Relaxed structures from a DFT study of Ti on Si's site at the Si core of the Frank partial of vacancy type in SiC (P63mc)

They can include metastable forms and reference structures, such as a clean host or a free molecule. Learned potentials proposed many of the starting structures, and made any amorphous part.

The defect in the dipole's cell (C360Si359Ti), relaxed in r2SCAN:
720
Lattice="15.9459 -19.0004 0.0069 16.0182 19.0004 0.1043 0 0 12.3107" pbc="T T T"
C 15.934 -9.074 0.031
Si 19.471 -8.436 0.05
C 21.25 -8.999 0.053
C 14.194 -6.488 0.051
C 19.476 -6.548 0.074
Si 15.979 -5.93 0.069
Si 21.229 -5.866 0.078
C 16.027 -4.059 0.106
C 21.236 -4 0.106
C 10.709 -3.706 0.068
Si 17.79 -3.438 0.112
Si 12.548 -3.335 0.104
Si 22.974 -3.313 0.075
C 8.989 2.864 0.12
Si 21.248 3.991 0.148
C 10.689 5.604 0.117
Si 7.117 5.746 0.067
C 16.011 5.93 0.124
C 21.276 5.852 0.107
Si 12.458 6.375 0.12
Si 17.771 6.572 0.116
C 7.126 7.653 0.065
C 12.468 8.253 0.097
C 17.769 8.465 0.091
Si 10.659 8.681 0.087
Si 15.992 9.079 0.091
C 10.663 10.564 0.066
C 26.573 -3.347 0.17
C 17.87 -1.564 0.152
C 12.691 -1.51 0.188
Si 10.98 -0.87 0.237
Si 16.13 -0.935 0.162
Si 21.342 -0.91 0.159
C 16.124 0.93 0.195
Si 14.389 1.55 0.209
Si 19.536 1.554 0.224
C 14.294 3.41 0.164
C 19.491 3.424 0.157
Si 10.734 3.745 0.155
Si 16.032 4.057 0.154
C 11.043 0.919 0.295
C 21.272 0.92 0.306
Si 9.223 1.024 0.399
Si 6.355 0.232 1.223
C 4.494 -0.356 1.343
C 25.256 0.459 1.344
C 7.999 -3.316 1.406
C 2.632 -2.9 1.443
Si 4.459 -2.305 1.416
Si 0.792 0.326 1.423
C 16.784 -16.752 1.468
C 18.617 -14.2 1.519
C 13.232 -14.037 1.499
Si 15.031 -13.488 1.512
Si 20.406 -13.519 1.548
C 15.041 -11.57 1.542
C 9.73 -11.097 1.518
Si 13.285 -10.822 1.536
C 7.945 -8.385 1.501
Si 11.513 -8.146 1.538
C 6.166 -5.673 1.475
Si 7.97 -5.222 1.461
Si 24.223 -1.103 1.544
C 30.898 -0.304 1.536
Si 27.186 0.53 1.478
C 6.349 2.286 1.479
Si 2.665 2.878 1.468
C 20.4 -11.589 1.575
Si 18.606 -10.997 1.562
C 18.596 -9.097 1.582
C 13.264 -8.93 1.555
C 23.924 -8.749 1.601
Si 16.827 -8.457 1.577
Si 22.117 -8.307 1.597
C 16.84 -6.568 1.605
C 22.116 -6.438 1.611
C 11.518 -6.264 1.556
Si 18.605 -5.937 1.616
Si 13.338 -5.831 1.592
Si 23.864 -5.711 1.604
C 18.637 -4.065 1.647
C 13.396 -3.982 1.639
C 23.844 -3.89 1.604
Si 20.384 -3.405 1.649
Si 9.817 -3.01 1.61
Si 25.503 -2.973 1.621
C 29.138 -2.929 1.579
C 27.365 2.521 1.562
Si 29.187 3.026 1.574
Si 8.038 3.307 1.633
Si 23.877 3.802 1.578
C 8.029 5.218 1.618
C 23.932 5.649 1.589
Si 25.754 6.005 1.601
Si 9.777 6.096 1.647
Si 20.415 6.51 1.644
C 9.797 7.98 1.629
Si 7.981 8.373 1.606
C 15.125 8.422 1.635
C 20.418 8.392 1.621
Si 23.994 8.725 1.608
Si 13.331 8.939 1.632
Si 18.656 9.078 1.625
C 13.322 10.838 1.608
C 18.643 10.977 1.606
Si 11.513 11.291 1.607
Si 22.203 11.417 1.602
Si 16.86 11.634 1.604
C 11.504 13.201 1.6
C 16.844 13.556 1.582
Si 13.224 14.089 1.584
Si 18.641 14.175 1.575
Si 14.987 16.757 1.56
Si 15.18 -3.418 1.651
C 15.275 -1.553 1.699
C 20.48 -1.544 1.69
Si 13.549 -0.915 1.725
Si 18.724 -0.936 1.697
Si 16.957 1.563 1.733
C 11.68 3.321 1.706
C 16.895 3.439 1.697
C 22.092 3.361 1.691
Si 13.41 3.99 1.698
Si 18.641 4.057 1.692
C 13.372 5.841 1.663
C 18.641 5.933 1.659
Si 15.126 6.536 1.659
C 9.95 -1.179 1.804
C 13.568 0.927 1.758
C 18.694 0.929 1.753
Si 11.828 1.507 1.809
Si 22.166 1.515 1.883
C 8.765 -0.068 2.046
C 7.282 -0.558 2.611
Si 24.477 1.276 2.83
Si 7.181 -2.508 2.899
Si 3.568 0.306 2.916
C 14.041 -16.692 3.003
Si 15.874 -16.098 3.012
C 15.913 -14.172 3.046
Si 12.381 -13.297 3.043
Si 8.847 -7.847 3.04
C 8.832 -5.948 3.018
Si 5.314 -4.946 3.006
C 5.348 -3.002 2.966
C 1.721 -0.324 2.952
C 28.061 -0.27 3.039
C 3.587 2.238 2.998
Si 5.404 2.908 3.026
Si 17.712 -13.556 3.062
C 17.716 -11.637 3.093
C 12.383 -11.383 3.07
Si 15.941 -10.969 3.087
Si 21.263 -10.886 3.122
Si 10.637 -10.568 3.06
C 15.934 -9.074 3.109
C 21.251 -8.997 3.13
C 10.599 -8.676 3.07
Si 14.177 -8.366 3.101
Si 19.471 -8.435 3.127
Si 24.799 -8.043 3.141
C 14.193 -6.488 3.128
C 24.801 -6.171 3.14
Si 15.979 -5.93 3.147
Si 10.66 -5.57 3.095
Si 26.523 -5.27 3.14
C 10.708 -3.707 3.145
Si 22.986 -3.318 3.14
C 26.496 -3.34 3.148
Si 28.165 -2.335 3.103
C 23.149 -1.421 3.113
Si 29.963 0.356 3.071
C 24.697 3.094 3.095
Si 26.543 3.326 3.111
C 5.383 4.871 3.08
C 26.601 5.248 3.135
Si 7.117 5.745 3.144
Si 23.074 6.331 3.139
C 7.126 7.653 3.143
C 23.077 8.206 3.145
C 10.663 10.558 3.145
C 21.305 10.848 3.143
C 15.977 10.981 3.147
Si 14.177 11.551 3.143
Si 19.54 11.588 3.141
C 14.153 13.492 3.123
C 19.531 13.508 3.118
Si 15.934 14.188 3.118
C 15.916 16.118 3.098
Si 17.735 16.751 3.085
C 19.478 -6.547 3.15
Si 21.233 -5.866 3.154
C 16.025 -4.059 3.185
C 21.247 -4 3.175
Si 17.787 -3.437 3.191
Si 12.547 -3.335 3.182
C 17.867 -1.564 3.231
Si 16.129 -0.935 3.241
Si 21.353 -0.913 3.231
C 8.989 2.864 3.198
C 14.294 3.41 3.242
C 19.492 3.423 3.235
Si 10.734 3.745 3.232
Si 21.248 3.991 3.225
Si 16.032 4.057 3.232
C 10.689 5.604 3.194
C 16.011 5.93 3.202
C 21.276 5.852 3.185
Si 12.458 6.374 3.198
Si 17.771 6.572 3.194
C 12.469 8.252 3.175
C 17.769 8.464 3.169
Si 10.659 8.678 3.166
Si 21.322 8.958 3.156
Si 15.993 9.078 3.169
C 12.69 -1.51 3.266
Si 10.98 -0.87 3.314
C 16.124 0.931 3.273
Si 14.389 1.551 3.287
Si 19.538 1.552 3.302
C 11.043 0.919 3.373
C 21.275 0.917 3.383
Si 9.223 1.024 3.476
Si 6.356 0.232 4.3
C 4.494 -0.356 4.421
C 25.257 0.46 4.422
C 16.783 -16.753 4.545
Si 7.97 -5.222 4.539
C 7.999 -3.316 4.484
C 2.635 -2.901 4.52
Si 4.461 -2.305 4.494
Si 0.791 0.324 4.5
Si 2.664 2.878 4.546
C 18.617 -14.2 4.597
C 13.232 -14.037 4.577
Si 15.031 -13.488 4.59
Si 20.406 -13.519 4.625
C 15.041 -11.57 4.62
C 9.73 -11.097 4.595
Si 18.606 -10.997 4.639
Si 13.285 -10.822 4.613
C 13.264 -8.93 4.632
C 7.945 -8.385 4.578
Si 11.513 -8.146 4.616
C 11.518 -6.264 4.634
C 6.166 -5.673 4.553
C 29.118 -2.935 4.642
Si 24.224 -1.104 4.616
C 30.895 -0.306 4.613
Si 27.185 0.531 4.555
C 6.349 2.286 4.557
C 27.365 2.521 4.639
Si 14.98 16.754 4.63
C 20.4 -11.589 4.652
C 18.596 -9.097 4.659
C 23.924 -8.749 4.679
Si 16.828 -8.457 4.655
Si 22.117 -8.307 4.674
C 16.841 -6.568 4.682
C 22.116 -6.438 4.689
Si 18.607 -5.937 4.692
Si 13.337 -5.831 4.67
Si 23.864 -5.713 4.679
C 18.641 -4.064 4.721
C 13.395 -3.982 4.717
C 23.841 -3.893 4.676
Si 15.178 -3.418 4.728
Si 20.391 -3.404 4.721
Si 9.817 -3.01 4.688
Si 25.494 -2.977 4.669
Si 29.187 3.026 4.651
Si 8.038 3.307 4.71
Si 23.877 3.801 4.655
C 8.029 5.217 4.696
C 23.932 5.648 4.666
C 13.372 5.84 4.741
C 18.641 5.932 4.736
Si 25.754 6.005 4.678
Si 9.776 6.095 4.725
Si 15.126 6.536 4.737
Si 20.415 6.51 4.721
C 9.796 7.978 4.706
Si 7.981 8.373 4.684
C 15.124 8.422 4.712
C 20.418 8.392 4.699
Si 23.994 8.726 4.686
Si 13.33 8.939 4.709
Si 18.656 9.078 4.703
C 13.321 10.839 4.685
C 18.644 10.977 4.684
Si 11.513 11.294 4.679
Si 22.203 11.417 4.679
Si 16.861 11.633 4.681
C 11.501 13.209 4.667
C 16.846 13.555 4.659
Si 13.222 14.086 4.658
Si 18.643 14.175 4.653
C 15.274 -1.553 4.777
C 20.485 -1.544 4.762
Si 13.548 -0.915 4.803
Si 18.727 -0.937 4.773
C 13.568 0.927 4.836
C 18.695 0.928 4.831
Si 16.958 1.563 4.811
C 11.679 3.321 4.784
C 16.896 3.439 4.775
C 22.092 3.36 4.769
Si 13.41 3.989 4.775
Si 18.641 4.056 4.77
C 9.95 -1.179 4.882
Si 11.828 1.507 4.887
Si 22.166 1.515 4.961
C 8.765 -0.068 5.124
C 7.282 -0.558 5.689
Si 24.478 1.276 5.908
C 5.348 -3.002 6.044
Si 7.182 -2.508 5.978
C 1.721 -0.324 6.029
Si 3.568 0.306 5.993
C 14.041 -16.691 6.081
Si 15.874 -16.097 6.09
C 15.913 -14.172 6.124
Si 17.712 -13.556 6.139
Si 12.381 -13.297 6.121
C 12.383 -11.383 6.148
Si 10.637 -10.568 6.137
C 10.599 -8.676 6.148
Si 8.847 -7.847 6.117
C 8.832 -5.948 6.096
Si 5.314 -4.946 6.084
C 28.061 -0.27 6.115
Si 29.963 0.356 6.148
C 3.587 2.238 6.076
Si 5.404 2.908 6.104
C 17.716 -11.637 6.171
Si 15.941 -10.969 6.164
Si 21.263 -10.886 6.199
C 15.934 -9.074 6.186
C 21.251 -8.997 6.207
Si 14.176 -8.366 6.178
Si 19.471 -8.435 6.204
Si 24.799 -8.043 6.218
C 14.193 -6.488 6.206
C 19.478 -6.547 6.228
C 24.801 -6.171 6.216
Si 15.979 -5.93 6.224
Si 21.233 -5.866 6.23
Si 10.66 -5.57 6.173
Si 26.523 -5.269 6.207
C 10.708 -3.707 6.223
Si 22.986 -3.317 6.212
C 26.496 -3.339 6.185
Si 28.165 -2.335 6.172
C 23.149 -1.421 6.184
C 24.697 3.094 6.172
Si 26.543 3.326 6.188
C 5.383 4.871 6.157
C 26.601 5.248 6.212
Si 7.117 5.746 6.222
Si 23.074 6.331 6.217
C 7.126 7.653 6.22
C 23.077 8.206 6.223
C 17.769 8.464 6.246
Si 10.659 8.678 6.242
Si 21.322 8.958 6.234
Si 15.993 9.078 6.246
C 10.663 10.558 6.219
C 21.305 10.848 6.221
C 15.977 10.981 6.224
Si 14.177 11.551 6.219
Si 19.54 11.588 6.219
C 14.153 13.492 6.198
C 19.531 13.508 6.196
Si 15.934 14.188 6.194
C 15.916 16.118 6.168
Si 17.735 16.751 6.159
C 16.025 -4.059 6.26
C 21.248 -4 6.25
Si 17.788 -3.437 6.265
Si 12.547 -3.335 6.26
C 17.867 -1.564 6.305
C 12.69 -1.51 6.344
Si 16.129 -0.935 6.317
Si 21.353 -0.913 6.306
C 8.989 2.864 6.275
C 14.294 3.41 6.319
C 19.492 3.423 6.313
Si 10.734 3.745 6.311
Si 21.248 3.991 6.303
Si 16.032 4.057 6.31
C 10.689 5.604 6.272
C 16.011 5.93 6.28
C 21.276 5.852 6.262
Si 12.458 6.374 6.275
Si 17.771 6.572 6.271
C 12.469 8.252 6.253
Si 10.98 -0.87 6.392
C 16.124 0.931 6.35
Si 14.389 1.551 6.364
Si 19.538 1.552 6.379
C 11.043 0.919 6.451
C 21.275 0.916 6.461
Si 9.223 1.024 6.554
Si 6.355 0.232 7.378
C 4.494 -0.356 7.499
C 25.257 0.46 7.5
C 16.784 -16.752 7.623
C 6.166 -5.673 7.631
Si 7.97 -5.222 7.617
C 7.999 -3.316 7.561
C 2.632 -2.9 7.598
Si 4.459 -2.305 7.572
Si 0.792 0.326 7.578
Si 27.187 0.531 7.631
C 6.349 2.286 7.634
Si 2.665 2.878 7.623
C 18.617 -14.2 7.674
C 13.232 -14.037 7.655
Si 15.031 -13.488 7.667
Si 20.406 -13.519 7.703
C 15.041 -11.57 7.697
C 20.4 -11.589 7.729
C 9.73 -11.097 7.673
Si 18.606 -10.997 7.717
Si 13.285 -10.822 7.691
C 18.596 -9.097 7.736
C 13.264 -8.93 7.71
Si 16.828 -8.457 7.732
C 7.945 -8.385 7.656
Si 11.513 -8.146 7.694
C 11.518 -6.264 7.712
Si 13.338 -5.831 7.747
C 23.845 -3.89 7.749
Si 25.504 -2.972 7.719
C 29.14 -2.929 7.705
Si 24.222 -1.102 7.688
C 30.899 -0.304 7.689
C 27.365 2.521 7.716
Si 29.187 3.026 7.729
Si 23.877 3.802 7.732
C 23.932 5.648 7.743
C 11.504 13.201 7.733
C 16.844 13.556 7.737
Si 13.225 14.09 7.731
Si 18.641 14.175 7.73
Si 14.988 16.757 7.7
C 23.924 -8.748 7.756
Si 22.117 -8.307 7.751
C 16.84 -6.568 7.759
C 22.116 -6.438 7.766
Si 18.605 -5.937 7.769
Si 23.864 -5.71 7.754
C 18.637 -4.065 7.796
C 13.396 -3.982 7.794
Si 15.18 -3.418 7.806
Si 20.384 -3.405 7.793
Si 9.817 -3.01 7.766
C 20.479 -1.544 7.835
Si 18.724 -0.936 7.848
Si 8.038 3.307 7.788
C 22.092 3.36 7.846
Si 18.641 4.057 7.847
C 8.029 5.218 7.774
C 13.372 5.841 7.819
C 18.641 5.933 7.814
Si 25.754 6.004 7.756
Si 9.777 6.096 7.803
Si 15.126 6.536 7.814
Si 20.415 6.51 7.799
C 9.797 7.98 7.784
Si 7.981 8.373 7.761
C 15.125 8.422 7.79
C 20.418 8.392 7.777
Si 23.994 8.725 7.763
Si 13.331 8.939 7.787
Si 18.656 9.078 7.781
C 13.322 10.838 7.763
C 18.643 10.977 7.761
Si 11.514 11.291 7.752
Si 22.203 11.417 7.757
Si 16.86 11.634 7.759
C 15.275 -1.553 7.855
Si 13.549 -0.915 7.881
C 13.568 0.927 7.913
C 18.694 0.929 7.908
Si 16.957 1.563 7.888
C 11.68 3.321 7.862
C 16.895 3.439 7.852
Si 13.41 3.99 7.853
C 9.95 -1.179 7.96
Si 11.828 1.507 7.964
Si 22.166 1.515 8.039
C 8.764 -0.068 8.202
C 7.282 -0.558 8.766
Si 24.477 1.277 8.984
C 5.347 -3.002 9.122
Si 7.181 -2.508 9.055
C 1.721 -0.323 9.107
Si 3.567 0.306 9.071
C 14.042 -16.691 9.158
Si 15.874 -16.097 9.167
C 15.913 -14.172 9.201
Si 17.712 -13.556 9.217
Si 12.381 -13.297 9.198
C 17.716 -11.637 9.248
C 12.383 -11.383 9.225
Si 15.941 -10.969 9.242
Si 10.637 -10.568 9.215
C 10.6 -8.676 9.226
Si 8.847 -7.847 9.195
C 8.832 -5.948 9.174
Si 5.314 -4.946 9.162
C 26.578 -3.346 9.162
Si 28.188 -2.332 9.233
C 23.133 -1.413 9.245
C 28.067 -0.268 9.19
Si 29.965 0.357 9.226
C 3.587 2.238 9.154
Si 5.404 2.908 9.182
C 24.697 3.095 9.25
C 5.383 4.871 9.235
C 15.91 16.119 9.249
Si 17.732 16.752 9.238
Si 21.263 -10.887 9.276
C 15.934 -9.074 9.264
C 21.25 -8.999 9.284
Si 14.177 -8.366 9.256
Si 19.471 -8.436 9.282
Si 24.797 -8.04 9.296
C 14.194 -6.488 9.283
C 19.476 -6.547 9.304
C 24.797 -6.166 9.295
Si 15.979 -5.93 9.302
Si 21.23 -5.866 9.307
Si 10.66 -5.57 9.25
Si 26.534 -5.274 9.272
C 16.027 -4.059 9.339
C 21.237 -3.999 9.319
C 10.709 -3.706 9.301
Si 17.79 -3.438 9.344
Si 12.548 -3.335 9.338
Si 22.976 -3.31 9.278
Si 26.543 3.325 9.266
C 26.601 5.248 9.29
Si 7.117 5.746 9.3
C 21.276 5.852 9.34
Si 23.074 6.331 9.294
Si 17.771 6.572 9.349
C 7.126 7.654 9.298
C 23.077 8.206 9.301
C 12.468 8.253 9.33
C 17.769 8.465 9.324
Si 10.659 8.681 9.32
Si 21.322 8.958 9.311
Si 15.992 9.079 9.324
C 10.663 10.565 9.297
C 21.305 10.848 9.299
C 15.975 10.982 9.302
Si 14.176 11.553 9.297
Si 19.539 11.588 9.296
C 14.15 13.495 9.276
C 19.53 13.508 9.274
Si 15.932 14.189 9.272
C 17.87 -1.565 9.384
C 12.691 -1.51 9.421
Si 16.13 -0.935 9.395
Si 21.341 -0.909 9.378
C 16.124 0.93 9.428
Si 14.389 1.55 9.442
C 8.989 2.864 9.353
C 14.294 3.41 9.397
C 19.491 3.424 9.391
Si 10.734 3.745 9.388
Si 21.248 3.991 9.38
Si 16.032 4.057 9.388
C 10.689 5.604 9.35
C 16.011 5.93 9.358
Si 12.458 6.375 9.353
Si 10.98 -0.87 9.47
C 11.043 0.919 9.529
C 21.272 0.919 9.539
Si 19.536 1.554 9.457
Si 9.223 1.024 9.632
Si 6.355 0.232 10.456
C 7.999 -3.316 10.639
Si 4.459 -2.305 10.649
C 4.493 -0.356 10.576
C 25.253 0.465 10.577
C 16.783 -16.752 10.7
C 13.232 -14.038 10.732
Si 15.031 -13.488 10.745
C 7.945 -8.385 10.734
C 6.166 -5.673 10.709
Si 7.97 -5.222 10.694
C 2.631 -2.9 10.675
Si 0.791 0.325 10.656
Si 27.189 0.528 10.71
C 6.349 2.286 10.712
Si 2.665 2.878 10.701
C 18.617 -14.2 10.752
Si 20.406 -13.519 10.78
C 15.041 -11.57 10.775
C 20.4 -11.589 10.807
C 9.73 -11.097 10.751
Si 18.606 -10.997 10.795
Si 13.285 -10.822 10.769
C 18.596 -9.097 10.814
C 13.264 -8.93 10.787
C 23.922 -8.747 10.834
Si 16.828 -8.457 10.81
Si 22.113 -8.312 10.829
Si 11.513 -8.146 10.771
C 16.841 -6.568 10.837
C 22.105 -6.448 10.844
C 11.518 -6.264 10.789
Si 18.607 -5.937 10.848
Si 13.338 -5.831 10.825
Si 23.847 -5.719 10.835
C 23.742 -3.911 10.834
Ti 25.542 -3.078 10.822
Si 9.817 -3.01 10.843
C 29.119 -2.931 10.798
Si 24.169 -1.075 10.773
C 30.896 -0.305 10.768
C 27.365 2.519 10.795
Si 29.188 3.026 10.807
Si 23.877 3.801 10.811
C 23.932 5.648 10.821
Si 25.754 6.004 10.834
Si 7.981 8.373 10.839
Si 23.994 8.725 10.841
C 13.319 10.843 10.841
C 18.642 10.977 10.839
Si 11.51 11.299 10.835
Si 22.203 11.417 10.835
Si 16.859 11.634 10.837
C 11.498 13.221 10.822
C 16.843 13.557 10.815
Si 13.223 14.093 10.813
Si 18.64 14.175 10.808
Si 14.98 16.756 10.786
C 18.642 -4.064 10.877
C 13.396 -3.982 10.872
Si 15.18 -3.418 10.884
Si 20.392 -3.405 10.876
C 15.276 -1.553 10.932
C 20.486 -1.543 10.918
Si 18.727 -0.937 10.928
Si 8.038 3.307 10.865
C 11.68 3.321 10.939
C 16.895 3.439 10.93
C 22.092 3.361 10.924
Si 13.41 3.99 10.931
Si 18.641 4.057 10.925
C 8.029 5.218 10.851
C 13.372 5.841 10.897
C 18.641 5.933 10.892
Si 9.777 6.097 10.88
Si 15.125 6.537 10.892
Si 20.415 6.51 10.877
C 9.796 7.981 10.862
C 15.123 8.424 10.868
C 20.418 8.392 10.854
Si 13.329 8.942 10.865
Si 18.656 9.079 10.858
C 9.95 -1.179 11.038
Si 13.549 -0.915 10.958
C 13.568 0.927 10.991
C 18.694 0.928 10.986
Si 11.828 1.507 11.042
Si 16.957 1.563 10.966
Si 22.164 1.515 11.116
C 8.765 -0.068 11.28
C 7.282 -0.558 11.844
Si 7.181 -2.508 12.133
Si 3.567 0.306 12.149
Si 24.478 1.28 12.065
C 14.042 -16.691 12.236
Si 15.874 -16.097 12.245
Si 5.314 -4.946 12.239
C 5.347 -3.002 12.199
C 1.721 -0.323 12.185
C 3.587 2.238 12.231
C 15.913 -14.172 12.279
Si 17.712 -13.556 12.295
Si 12.382 -13.297 12.276
C 17.716 -11.637 12.326
C 12.383 -11.383 12.303
Si 15.941 -10.969 12.32
Si 10.637 -10.568 12.293
C 10.6 -8.676 12.303
Si 14.177 -8.366 12.334
Si 8.847 -7.847 12.273
C 8.832 -5.948 12.251
Si 10.66 -5.57 12.328
C 28.067 -0.269 12.274
Si 29.965 0.357 12.305
Si 5.404 2.908 12.259
C 24.698 3.096 12.33
Si 26.544 3.325 12.344
C 5.383 4.871 12.312
C 15.91 16.119 12.329
Si 17.732 16.752 12.316
Si 21.263 -10.887 12.355
Si 24.797 -8.041 12.375
C 24.796 -6.167 12.372
Si 26.532 -5.274 12.385
Si 28.186 -2.332 12.35
C 23.134 -1.418 12.362
C 26.601 5.248 12.368
Si 23.074 6.331 12.372
C 23.077 8.206 12.378
Si 21.322 8.958 12.389
C 21.305 10.848 12.376
C 15.975 10.982 12.38
Si 14.176 11.553 12.376
Si 19.539 11.588 12.374
C 14.15 13.495 12.356
C 19.53 13.508 12.351
Si 15.932 14.189 12.351
